Relaxed surfaces of MgAs2Br2 (R-3m)

Miller indices refer to the conventional cell with roughly a = 3.7 Å, c = 32.1 Å. A slab's termination, or an adsorbate's site, needn't be the most stable one. Unless it was free, the lattice is the bulk crystal's, which may come from another functional.

A (0001) slab (2 As, 2 Br and 1 Mg atoms), relaxed in r2SCAN+rVV10 with the first atom held:
5
Lattice="3.6941 0 0 -1.847 3.1992 0 0 0 22.109" pbc="T T F"
Br 0 2.133 10.254
Br 0 0 7.16
Mg 1.847 1.066 8.707
As 0 0 13.616
As 1.847 1.066 14.953

A (0 1 -1 11) slab (12 As, 12 Br and 6 Mg atoms), relaxed in r2SCAN+rVV10:
30
Lattice="3.6941 0 0 1.847 16.1804 0 0 0 26.1118" pbc="T T F"
Br 3.681 14.609 6.987
Br 1.826 2.024 7.186
As 2.213 6.59 7.316
Mg 3.675 0.322 7.498
As 4.036 8.053 8.054
Br 1.841 12.103 9.256
Mg 3.687 13.955 9.596
As 3.585 4.56 9.69
As 1.609 6.332 9.729
Br 1.838 15.826 10.018
Br 3.687 9.671 11.579
As 1.85 2.547 11.859
Mg 1.842 11.525 11.898
As 3.691 4.221 12.123
Br 3.689 13.383 12.23
Br 1.852 7.272 13.882
As 3.697 0.254 13.989
Mg 3.699 9.131 14.214
As 1.844 1.928 14.253
Br 1.854 10.984 14.532
Br 3.703 4.83 16.094
As 3.932 14.323 16.383
As 1.956 16.095 16.421
Mg 1.855 6.7 16.516
Br 3.7 8.553 16.856
As 1.506 12.603 18.058
Mg 3.713 4.153 18.614
As 3.328 14.066 18.795
Br 1.868 2.451 18.926
Br 1.86 6.046 19.125

A (0 1 -1 11) slab (12 As, 12 Br and 6 Mg atoms), relaxed in r2SCAN+rVV10:
30
Lattice="3.6941 0 0 1.847 16.1804 0 0 0 26.1118" pbc="T T F"
Br 3.689 14.572 6.971
Br 1.837 1.987 7.143
As 2.266 6.635 7.303
Mg 3.686 0.287 7.468
As 4.086 8.078 8.073
Br 1.846 12.085 9.253
As 3.627 4.503 9.638
Mg 3.691 13.939 9.586
As 1.678 6.278 9.718
Br 1.844 15.814 9.994
Br 3.688 9.666 11.583
As 1.852 2.524 11.852
Mg 1.844 11.521 11.897
As 3.698 4.204 12.079
Br 3.692 13.383 12.219
Br 1.849 7.273 13.893
As 3.691 0.271 14.033
Mg 3.697 9.135 14.215
As 1.842 1.951 14.26
Br 1.853 10.99 14.529
Br 3.697 4.842 16.118
As 3.863 14.377 16.394
Mg 1.85 6.717 16.526
As 1.914 16.152 16.474
Br 3.695 8.57 16.859
As 1.455 12.578 18.039
Mg 3.702 4.188 18.644
As 3.275 14.021 18.808
Br 1.857 2.488 18.969
Br 1.853 6.083 19.141

A (1 0 -1 16) slab (14 As, 14 Br and 7 Mg atoms), relaxed in r2SCAN+rVV10 with the first 15 atoms held:
35
Lattice="3.6941 0 0 0 20.3795 0 0 0 28.5738" pbc="T T F"
Br 1.847 14.976 12.409
As 0 0.896 12.515
Mg 1.847 12.344 12.537
As 0 3.414 12.56
Br 1.847 9.713 12.666
Br 0 17.654 14.158
As 1.847 3.574 14.264
As 1.847 6.092 14.31
Mg 0 15.023 14.287
Br 0 12.391 14.416
Br 1.847 20.333 15.908
As 0 6.252 16.014
Mg 1.847 17.701 16.036
As 0 8.77 16.059
Br 1.847 15.069 16.165
Br 0 5.887 7.533
Br 1.847 9.341 8.879
Mg 1.847 6.718 9.036
As 0 19.341 9.145
Br 0 12.191 10.637
As 1.847 18.751 10.659
As 1.847 0.861 10.806
Mg 0 9.517 10.781
Br 0 6.853 10.989
Br 0 2.81 17.59
As 1.847 8.821 17.749
As 1.847 11.291 17.722
Mg 0 0.145 17.791
Br 0 17.845 17.941
As 0 11.432 19.431
Mg 1.847 2.939 19.543
As 0 13.921 19.498
Br 1.847 0.315 19.696
Br 0 3.765 21.05
As 1.847 13.361 21.026

A (1 0 -1 16) slab (14 As, 14 Br and 7 Mg atoms), relaxed in r2SCAN+rVV10 with the first 15 atoms held:
35
Lattice="3.6941 0 0 0 20.3795 0 0 0 28.5738" pbc="T T F"
Br 1.847 14.976 12.409
As 0 0.896 12.515
Mg 1.847 12.344 12.537
As 0 3.414 12.56
Br 1.847 9.713 12.666
Br 0 17.654 14.158
As 1.847 3.574 14.264
As 1.847 6.092 14.31
Mg 0 15.023 14.287
Br 0 12.391 14.416
Br 1.847 20.333 15.908
As 0 6.252 16.014
Mg 1.847 17.701 16.036
As 0 8.77 16.059
Br 1.847 15.069 16.165
Br 0 5.887 7.532
Br 1.847 9.339 8.879
Mg 1.847 6.714 9.037
As 0 19.415 9.025
As 1.847 18.806 10.532
Br 0 12.19 10.637
As 1.847 0.914 10.793
Mg 0 9.516 10.781
Br 0 6.851 10.991
Br 0 2.811 17.588
As 1.847 11.303 17.684
Mg 0 0.145 17.792
As 1.847 8.837 17.751
Br 0 17.847 17.941
As 0 11.421 19.407
Mg 1.847 2.942 19.54
As 0 13.914 19.552
Br 1.847 0.318 19.695
Br 0 3.766 21.048
As 1.847 13.355 21.08

A (01-18) slab (24 As, 24 Br and 12 Mg atoms), relaxed in r2SCAN+rVV10:
60
Lattice="3.6941 0 0 0 28.0704 0 0 0 29.7492" pbc="T T F"
Br 0 9.962 6.366
Br 0 6.402 6.861
Mg 1.847 8.351 7.001
As 1.847 26.837 8.506
As 1.847 12.787 8.551
As 0 0.329 8.944
As 0 14.373 8.897
Br 1.847 22.214 9.049
Br 1.847 18.635 9.479
Br 1.847 4.402 9.563
Mg 0 6.282 9.551
Br 1.847 8.196 9.603
Mg 0 20.59 9.644
As 1.847 12.98 11.04
As 1.847 26.878 10.999
As 0 11.281 11.242
As 0 25.173 11.166
Br 0 16.602 12.145
Br 0 6.211 12.249
Mg 1.847 18.478 12.166
Br 0 20.39 12.25
Br 0 2.441 12.257
Mg 1.847 4.322 12.265
As 1.847 9.534 13.647
As 1.847 23.526 13.643
As 0 25.216 13.633
As 0 11.226 13.706
Br 1.847 14.559 14.79
Mg 0 16.454 14.821
Br 1.847 0.427 14.89
Mg 0 2.317 14.929
Br 1.847 18.343 14.859
Br 1.847 4.212 14.959
As 0 7.545 16.043
As 1.847 9.236 16.102
As 0 21.625 16.117
As 1.847 23.315 16.106
Br 0 12.56 17.5
Mg 1.847 14.449 17.484
Br 0 16.33 17.492
Br 0 26.452 17.499
Mg 1.847 0.293 17.583
Br 0 2.169 17.604
As 0 7.49 18.508
As 0 21.669 18.583
As 1.847 5.791 18.709
As 1.847 19.963 18.75
Br 1.847 10.574 20.146
Mg 0 26.251 20.105
Mg 0 12.489 20.198
Br 1.847 14.369 20.186
Br 1.847 0.136 20.27
Br 1.847 24.627 20.7
As 0 18.442 20.806
As 0 4.398 20.853
As 1.847 5.983 21.198
As 1.847 20.004 21.243
Mg 1.847 10.42 22.748
Br 0 12.369 22.888
Br 0 8.809 23.383

A (01-18) slab (24 As, 24 Br and 12 Mg atoms), relaxed in r2SCAN+rVV10:
60
Lattice="3.6941 0 0 0 28.0704 0 0 0 29.7492" pbc="T T F"
Br 0 9.206 7.021
Br 0 5.634 7.511
Mg 1.847 7.585 7.636
Br 1.847 22.633 8.116
As 1.847 12.61 8.312
As 1.847 26.888 8.427
Br 1.847 19.064 8.631
Mg 0 21.019 8.75
As 0 14.167 8.788
As 0 0.314 9.078
Mg 0 5.538 10.21
Br 1.847 7.45 10.233
Br 1.847 3.663 10.252
As 1.847 12.579 10.807
As 1.847 26.624 10.909
As 0 10.859 10.988
As 0 24.896 11
Mg 1.847 18.967 11.328
Br 0 17.093 11.371
Br 0 20.88 11.35
Br 0 5.524 12.901
Br 0 1.746 13.002
Mg 1.847 3.63 12.962
As 0 11.027 13.448
As 0 25.054 13.459
As 1.847 9.339 13.639
As 1.847 23.37 13.642
Br 1.847 18.938 14.023
Br 1.847 15.149 14.098
Mg 0 17.045 14.062
Mg 0 1.726 15.688
Br 1.847 3.622 15.651
Br 1.847 27.903 15.727
As 1.847 9.432 16.11
As 1.847 23.471 16.107
As 0 7.744 16.301
As 0 21.787 16.29
Br 0 17.025 16.747
Br 0 13.247 16.848
Mg 1.847 15.141 16.787
Br 0 1.678 18.378
Br 0 25.961 18.399
Mg 1.847 27.874 18.421
As 0 21.945 18.749
As 0 7.912 18.761
As 1.847 20.218 18.84
As 1.847 6.192 18.942
Br 1.847 11.321 19.517
Mg 0 13.233 19.54
Br 1.847 15.108 19.497
As 0 18.457 20.671
As 0 4.604 20.961
Mg 0 25.822 20.999
Br 1.847 27.778 21.118
As 1.847 19.953 21.322
As 1.847 6.161 21.438
Br 1.847 24.208 21.633
Mg 1.847 11.186 22.113
Br 0 13.136 22.238
Br 0 9.565 22.728
